Relaxed structures: Cc Cu2GeS3(010) on F-43m AlP(110)

1 cell of Cu2GeS3(010) on 2 of AlP(110), with [100] along [1-1-2]; the film is strained by +4.7% and +3.8% in the plane and −3.0% along its normal. The learned potential PET-MAD placed the film on the substrate, for up to three pairs of terminations. DFT then relaxed up to 6 Å on each side of the interface, with the rest of the substrate held and the rest of the film rigid, and the same atoms of each slab alone.

The interface (20 Al, 16 Cu, 8 Ge, 20 P and 24 S atoms), relaxed in r2SCAN+rVV10:
88
Lattice="3.8633 5.4636 0 -3.8633 5.4636 0 0 0 53.76" pbc="T T F"
P -0.005 1.223 7.202
P -0.005 6.686 7.202
Al -1.936 7.79 7.809
Al 1.927 7.79 7.809
Al -0.001 0.003 9.224
Al -0.001 5.466 9.224
P -1.934 4.099 9.319
P 1.93 4.099 9.319
P 0 1.342 11.217
P 0 6.806 11.217
Al -1.93 8.181 11.256
Al 1.933 8.181 11.256
Al 0 0 13.164
P -1.932 4.098 13.164
P 1.932 4.098 13.164
Al 0 5.464 13.164
P 0 1.366 15.095
Al -1.932 2.732 15.095
Al 1.932 2.732 15.095
P 0 6.83 15.095
Al 0 0 17.027
P -1.932 4.098 17.027
P 1.932 4.098 17.027
Al 0 5.464 17.027
P 0 1.366 18.959
Al -1.932 2.732 18.959
Al 1.932 2.732 18.959
P 0 6.83 18.959
P -1.933 4.104 20.891
P 1.93 4.097 20.879
Al 0.006 5.467 20.895
Al 3.854 5.466 20.892
P 0.012 1.369 22.827
Al 1.928 2.773 22.842
P -0.019 6.833 22.833
Al 1.929 8.174 22.797
P -1.938 4.128 24.735
Al 0.091 5.44 24.745
Al 3.762 5.443 24.739
P 1.927 4.031 24.799
S -0.044 1.308 26.628
S 0.034 6.776 26.638
Cu -1.946 8.099 26.567
Ge 1.933 8.132 26.57
S -1.94 3.965 28.371
S 1.94 3.963 28.437
Cu 0.006 5.242 28.4
Cu 0.005 10.712 28.409
S 0.014 1.243 30.197
Ge 1.806 2.592 30.179
S -0.019 6.744 30.193
Cu 1.968 8.036 30.206
S -1.906 3.977 32.028
S 1.915 4.008 32.027
Cu 0.041 10.769 32.014
Ge -0.117 5.329 32.055
S 0.001 1.236 33.842
S 0.002 6.702 33.804
Cu -1.919 7.989 33.824
Cu 1.942 7.992 33.821
S -1.948 4.011 35.619
S 1.952 3.976 35.616
Cu 0.036 5.305 35.631
Ge 3.742 5.327 35.592
S -0.017 1.276 37.446
S 0.025 6.709 37.447
Cu -1.891 8.037 37.433
Ge 1.815 8.061 37.474
S -1.929 3.97 39.223
Cu 0.011 5.26 39.24
Cu 0.012 10.72 39.243
S 1.932 3.967 39.261
S 0.02 1.244 41.035
Ge 1.811 2.596 41.011
S -0.016 6.742 41.038
Cu 1.968 8.036 41.05
S -1.909 3.982 42.851
S 1.906 4.012 42.861
Ge -0.118 5.341 42.896
Cu 0.047 10.779 42.901
S 0.005 6.719 44.637
S -0.017 1.289 44.735
Cu -1.928 8.012 44.684
Cu 1.927 8.046 44.698
Cu -0.017 4.86 45.939
Ge 0.004 10.387 45.952
S 1.999 3.956 46.535
S -2.009 3.966 46.583

The strained slab of Cc Cu2GeS3(010) alone (16 Cu, 8 Ge and 24 S atoms), relaxed in r2SCAN+rVV10:
48
Lattice="3.8633 5.4636 0 -3.8633 5.4636 0 0 0 33.6" pbc="T T F"
S -0.078 1.238 6.761
S 0.041 6.691 6.814
Cu -1.959 7.607 7.372
Ge 1.924 7.653 7.413
S -1.963 4.043 8.599
Cu 0.002 5.265 8.627
Cu -0.033 10.776 8.615
S 1.926 3.989 8.7
Ge 1.799 2.614 10.445
Cu 1.983 8.082 10.412
S 0.011 1.258 10.478
S -0.04 6.756 10.475
S -1.91 3.986 12.296
S 1.912 4.017 12.295
Ge -0.12 5.338 12.323
Cu 0.038 10.777 12.282
S -0.003 1.244 14.11
S -0.001 6.71 14.072
Cu -1.923 7.997 14.092
Cu 1.939 8.001 14.089
S -1.951 4.019 15.887
S 1.949 3.984 15.884
Cu 0.033 5.313 15.899
Ge 3.739 5.336 15.86
S -0.02 1.285 17.714
S 0.022 6.717 17.715
Cu -1.894 8.046 17.701
Ge 1.812 8.07 17.742
S -1.932 3.978 19.491
S 1.929 3.976 19.529
Cu 0.007 5.269 19.508
Cu 0.009 10.729 19.511
S 0.017 1.252 21.303
Ge 1.808 2.604 21.279
S -0.019 6.751 21.306
Cu 1.965 8.045 21.318
S -1.912 3.99 23.119
S 1.902 4.021 23.129
Ge -0.121 5.35 23.164
Cu 0.043 10.787 23.169
S 0.002 6.727 24.905
S -0.02 1.297 25.003
Cu -1.931 8.02 24.952
Cu 1.924 8.054 24.966
Cu -0.021 4.869 26.207
Ge 0 10.395 26.22
S 1.996 3.965 26.803
S -2.012 3.975 26.851
